Relaxed structures from a DFT study of a free-standing 1.69 nm diameter [110] nanowire of Ir (Fm-3m); 43 atoms per repeat

They can include metastable forms, forms that only their symmetry keeps from distorting, and reference structures, such as a clean host or a free molecule. Many lattices were held, and may come from another functional.

A wire (43 Ir atoms), relaxed in PBEsol:
43
Lattice="2.724 0 0 0 27.3 0 0 -13.65 23.6425" pbc="T F F"
Ir 0 2.256 5.319
Ir 1.362 4.502 5.251
Ir 0 6.83 5.257
Ir 1.362 9.144 5.251
Ir 0 11.41 5.337
Ir 1.362 2.944 7.443
Ir 0 5.282 7.421
Ir 1.362 7.607 7.429
Ir 0 9.926 7.436
Ir 1.362 12.246 7.445
Ir 0 0.681 7.477
Ir 1.362 1.404 9.621
Ir 0 3.718 9.625
Ir 1.362 6.053 9.617
Ir 0 8.392 9.605
Ir 1.362 10.706 9.62
Ir 0 13.013 9.628
Ir 0 -0.828 9.681
Ir 1.362 -0.143 11.821
Ir 0 2.162 11.833
Ir 1.362 4.49 11.828
Ir 0 6.825 11.821
Ir 1.362 9.16 11.814
Ir 0 11.488 11.809
Ir 1.362 13.794 11.822
Ir 0 0.637 14.014
Ir 1.362 2.944 14.023
Ir 0 5.258 14.037
Ir 1.362 7.597 14.025
Ir 0 9.932 14.018
Ir 1.362 12.246 14.021
Ir 0 14.478 13.962
Ir 1.362 1.404 16.198
Ir 0 3.724 16.207
Ir 1.362 6.043 16.214
Ir 0 8.368 16.221
Ir 1.362 10.706 16.199
Ir 0 12.969 16.166
Ir 0 2.24 18.305
Ir 0 11.394 18.323
Ir 1.362 4.506 18.392
Ir 0 6.82 18.386
Ir 1.362 9.148 18.391

A wire (43 Ir atoms), relaxed in r2SCAN:
43
Lattice="2.724 0 0 0 27.3 0 0 -13.65 23.6425" pbc="T F F"
Ir 1.362 4.488 5.209
Ir 0 6.831 5.219
Ir 1.362 9.161 5.209
Ir 0 2.232 5.285
Ir 0 11.437 5.3
Ir 1.362 2.92 7.419
Ir 0 5.276 7.395
Ir 1.362 7.611 7.401
Ir 0 9.944 7.411
Ir 1.362 12.28 7.415
Ir 0 0.645 7.451
Ir 1.362 1.373 9.607
Ir 0 3.701 9.612
Ir 1.362 6.051 9.604
Ir 0 8.402 9.591
Ir 1.362 10.73 9.607
Ir 0 13.048 9.615
Ir 0 -0.869 9.67
Ir 1.362 -0.188 11.822
Ir 0 2.136 11.836
Ir 1.362 4.477 11.831
Ir 0 6.825 11.821
Ir 1.362 9.173 11.812
Ir 0 11.515 11.807
Ir 1.362 13.838 11.82
Ir 0 0.602 14.028
Ir 1.362 2.92 14.036
Ir 1.362 7.599 14.038
Ir 0 9.949 14.03
Ir 1.362 12.277 14.035
Ir 0 14.519 13.972
Ir 0 5.248 14.052
Ir 1.362 1.37 16.228
Ir 0 3.706 16.232
Ir 1.362 6.039 16.241
Ir 0 8.374 16.247
Ir 1.362 10.73 16.223
Ir 0 13.005 16.191
Ir 0 2.213 18.343
Ir 1.362 4.489 18.433
Ir 0 6.819 18.424
Ir 1.362 9.161 18.433
Ir 0 11.417 18.358
